Relaxed surfaces of CsMoO3F (P-421m)

Miller indices refer to the conventional cell with roughly a = 7.9 Å, c = 6.6 Å. A slab's termination, or an adsorbate's site, needn't be the most stable one. Unless it was free, the lattice is the bulk crystal's, which may come from another functional.

A (100) slab (8 Cs, 8 F, 8 Mo and 24 O atoms), relaxed in r2SCAN+rVV10 with the first 20 atoms held:
48
Lattice="6.5219 0 0 0 7.7303 0 0 0 31.8405" pbc="T T F"
F 1.777 1.624 13.679
Mo 0.109 6.017 13.768
O 1.839 6.034 13.752
O 0.291 3.863 13.977
O 6.231 7.728 13.998
O 4.683 2.168 14.224
Mo 6.413 2.152 14.207
F 4.744 5.489 14.296
Cs 3.261 0 15.92
O 0.291 1.922 15.918
Cs 2.861 3.865 15.92
O 0.291 5.808 15.923
F 4.744 2.241 17.544
O 4.683 5.562 17.617
Mo 6.413 5.578 17.633
O 6.231 0.002 17.843
O 0.291 3.868 17.863
Mo 0.109 1.713 18.072
O 1.839 1.697 18.089
F 1.777 6.106 18.162
Cs 2.925 4.083 8.221
O 0.304 5.769 8.173
F 5.295 2.114 9.043
Mo 6.434 5.591 9.834
O 4.694 5.619 9.869
O 6.378 0.021 10.137
O 1.883 1.794 10.133
O 0.255 3.83 10.087
Mo 0.168 1.753 10.338
F 1.797 5.975 10.454
Cs 3.626 7.702 11.899
O 6.22 1.973 12.02
Cs 3.267 3.912 12.123
O 6.222 5.773 12.077
Cs 3.69 0.025 19.72
O 6.225 1.96 19.766
O 6.205 5.735 19.823
Cs 3.205 3.835 19.922
F 1.776 1.556 21.311
Mo 0.161 5.996 21.502
O 0.391 3.912 21.732
O 1.874 6.128 21.672
O 6.211 7.69 21.698
O 4.75 2.207 21.989
Mo 6.488 2.179 21.975
F 5.402 5.583 22.881
Cs 3.225 0.383 23.602
O 0.391 1.835 23.604

A (100) slab (8 Cs, 8 F, 8 Mo and 24 O atoms), relaxed in r2SCAN+rVV10 with the first 24 atoms held:
48
Lattice="6.5219 0 0 0 7.7303 0 0 0 30.219" pbc="T T F"
F 4.744 2.241 12.055
O 4.683 5.562 12.128
Mo 6.413 5.578 12.144
O 6.231 0.002 12.354
O 0.291 3.868 12.374
Mo 0.109 1.713 12.583
O 1.839 1.697 12.6
F 1.777 6.106 12.673
Cs 3.66 0 14.296
O 6.231 1.943 14.294
Cs 3.261 3.865 14.296
O 6.231 5.787 14.299
F 1.777 1.624 15.92
Mo 0.109 6.017 16.009
O 1.839 6.034 15.993
O 0.291 3.863 16.219
O 6.231 7.728 16.239
Mo 6.413 2.152 16.449
O 4.683 2.168 16.465
F 4.744 5.489 16.538
Cs 3.261 0 18.162
O 0.291 1.922 18.159
Cs 2.861 3.865 18.162
O 0.291 5.808 18.164
F 0.577 1.635 7.301
O 1.025 6.046 7.493
F 4.476 5.551 8.155
O 6.377 3.867 8.615
Mo 6.286 5.951 8.59
O 4.372 2.079 8.833
Mo 6.083 2.102 8.795
O 5.873 7.67 8.807
O 0.439 5.782 10.34
O 0.318 1.875 10.383
Cs 2.808 3.858 10.432
Cs 3.069 7.704 10.442
F 4.667 2.209 19.759
O 4.654 5.473 19.776
O 6.165 0.003 19.99
O 0.294 3.763 20.089
Mo 6.378 5.523 20.084
F 1.898 6.006 20.24
Mo 0.066 1.694 20.373
O 1.81 1.594 20.506
Cs 3.293 3.762 21.803
O 6.321 5.832 21.817
Cs 3.767 7.541 21.897
O 6.038 1.872 22.011

A (110) slab (8 Cs, 8 F, 8 Mo and 24 O atoms), relaxed in r2SCAN+rVV10 with the first 20 atoms held:
48
Lattice="6.5219 0 0 0 10.9322 0 0 0 27.3089" pbc="T T F"
O 4.683 0.334 12.281
Mo 6.413 0.311 12.281
Cs 2.861 2.733 12.281
O 4.683 5.132 12.281
Mo 6.413 5.156 12.281
F 1.777 5.903 12.281
Cs 3.66 8.199 12.281
F 1.777 10.496 12.281
O 0.291 1.358 13.653
O 0.291 4.109 13.653
O 6.231 6.827 13.656
O 6.231 9.571 13.656
F 4.744 2.733 14.577
Mo 0.109 8.199 14.703
O 1.839 8.199 14.68
Cs 3.261 0 15.014
Cs 3.261 5.466 15.014
Mo 0.109 2.733 15.324
O 1.839 2.733 15.347
F 4.744 8.199 15.45
O 6.14 1.34 8.19
O 6.14 4.126 8.19
F 5.811 8.199 8.209
Mo 0.052 2.733 9.123
Cs 3.439 0.34 9.186
O 1.815 2.733 9.159
Cs 3.439 5.126 9.186
O 1.897 8.199 9.649
Mo 0.191 8.199 9.831
F 4.782 2.733 10.105
O 6.203 6.816 10.748
O 6.203 9.582 10.748
O 0.303 1.309 10.916
O 0.303 4.157 10.916
O 6.186 1.36 16.343
O 6.186 4.106 16.343
O 0.34 6.815 16.355
O 0.34 9.583 16.355
Mo 6.46 5.787 17.746
Mo 6.46 10.612 17.746
Cs 3.646 2.733 17.946
O 4.74 5.647 17.965
O 4.74 10.751 17.965
F 1.299 0.992 18.184
F 1.299 4.474 18.184
Cs 3.027 8.199 18.254
O 0.429 6.729 19.082
O 0.429 9.669 19.082
